Relaxed surfaces of CsNa3In4Te8 (P4/mcc)

Miller indices refer to the conventional cell with roughly a = 12.0 Å, c = 7.3 Å. A slab's termination, or an adsorbate's site, needn't be the most stable one. Unless it was free, the lattice is the bulk crystal's, which may come from another functional.

A (112) slab (8 Cs, 32 In, 24 Na and 64 Te atoms), relaxed in r2SCAN+rVV10 with the first 48 atoms held:
128
Lattice="16.9936 0 0 0 18.4807 0 0 0 29.7376" pbc="T T F"
Te 10.034 3.269 12.611
Te 15.456 12.509 12.611
Te 1.639 3.04 12.709
Te 6.857 12.28 12.709
Cs 0 6.423 13.238
In 4.347 6.423 13.238
Na 8.497 6.423 13.238
In 12.647 6.423 13.238
Na 0 15.663 13.238
In 4.15 15.663 13.238
Cs 8.497 15.663 13.238
In 12.844 15.663 13.238
Te 6.857 0.566 13.767
Te 1.639 9.806 13.767
Te 15.456 0.336 13.865
Te 10.034 9.577 13.865
Te 5.843 8.55 14.303
Te 14.091 8.644 14.263
Te 2.654 17.791 14.303
Te 11.4 17.884 14.263
In 0 2.426 14.946
Na 4.248 2.516 14.908
Na 12.745 2.516 14.908
In 8.497 2.607 14.869
In 8.497 11.666 14.946
In 0 11.847 14.869
Na 4.248 11.757 14.908
Na 12.745 11.757 14.908
Te 11.15 5.723 15.512
Te 14.34 14.963 15.512
Te 2.903 5.629 15.552
Te 5.594 14.869 15.552
Te 15.354 4.467 16.048
Te 6.959 4.696 15.95
Te 10.136 13.707 16.048
Te 1.538 13.937 15.95
Cs 0 7.85 16.577
In 4.347 7.85 16.577
Na 8.497 7.85 16.577
In 12.647 7.85 16.577
Na 0 17.091 16.577
In 4.15 17.091 16.577
Cs 8.497 17.091 16.577
In 12.844 17.091 16.577
Te 10.136 1.993 17.106
Te 15.354 11.233 17.106
Te 1.538 1.764 17.204
Te 6.959 11.004 17.204
In 16.337 9.904 7.884
Te 10.833 3.716 8.122
Te 14.562 12.546 8.203
Te 2.639 3.061 8.381
In 16.155 17.466 8.503
Na 11.949 0.954 8.569
Na 13.023 9.871 8.55
Te 5.786 11.936 8.745
Na 3.885 0.221 8.759
In 9.061 8.145 8.787
Na 4.314 9.154 8.868
Cs 16.558 5.139 9.136
Cs 8.76 14.406 9.234
Te 10.22 10.873 9.439
Te 1.705 11.039 9.384
Te 15.065 1.665 9.501
Te 6.504 1.772 9.567
Na 8.214 4.305 9.824
Na 0.211 13.807 9.907
In 4.72 13.768 10.339
In 3.614 4.498 10.369
In 11.885 4.539 10.407
In 13.561 13.673 10.432
Te 15.105 8.534 10.513
Te 1.54 17.432 10.513
Te 10.403 17.713 10.558
Te 5.618 16.344 10.833
Te 2.8 7.145 10.913
Te 6.829 8.143 10.876
Te 11.056 7.149 11.023
Te 14.496 16.238 11.014
In 8.471 1.033 11.351
In 16.945 1.013 11.494
In 16.984 10.354 11.458
In 8.502 10.271 11.567
Na 4.253 10.459 11.739
Na 12.99 0.7 11.785
Na 12.49 10.066 11.831
Na 4.241 0.957 11.868
Te 14.041 4.222 12.141
Te 5.724 4.223 12.162
Te 11.408 13.427 12.173
Te 2.67 13.503 12.194
Te 11.019 9.989 17.335
Te 14.582 0.643 17.373
Te 5.517 0.809 17.799
Te 2.885 10.428 17.751
Na 12.726 4.354 18.093
In 8.476 3.97 18.168
In 16.955 13.397 18.231
Na 13.038 13.926 18.161
In 16.917 3.817 18.454
In 8.553 13.215 18.46
Na 3.708 3.834 18.76
Te 2.536 16.282 18.779
Te 14.014 7.424 19.035
In 13.18 10.116 19.041
Te 11.435 16.683 19.055
Te 1.5 5.862 19.32
Te 9.62 6.428 19.254
Te 6.99 15.265 19.312
In 3.221 0.417 19.376
In 12.755 0.604 19.4
In 5.187 10.177 19.375
Te 4.815 7.368 19.492
Te 15.503 15.249 19.528
Na 8.755 9.611 19.673
Te 1.79 11.954 19.891
Na 16.839 18.022 19.917
Na 4.493 13.773 19.972
Te 6.638 3.373 20.296
In 7.104 6.061 20.259
Cs 8.398 18.444 20.591
Te 12.704 12.27 20.722
Te 16.022 2.428 20.802
Te 9.903 12.135 20.796
Te 12.981 2.855 20.863
Cs 0.012 8.744 21.014
Te 2.07 1.992 21.259
Te 6.411 11.373 21.389
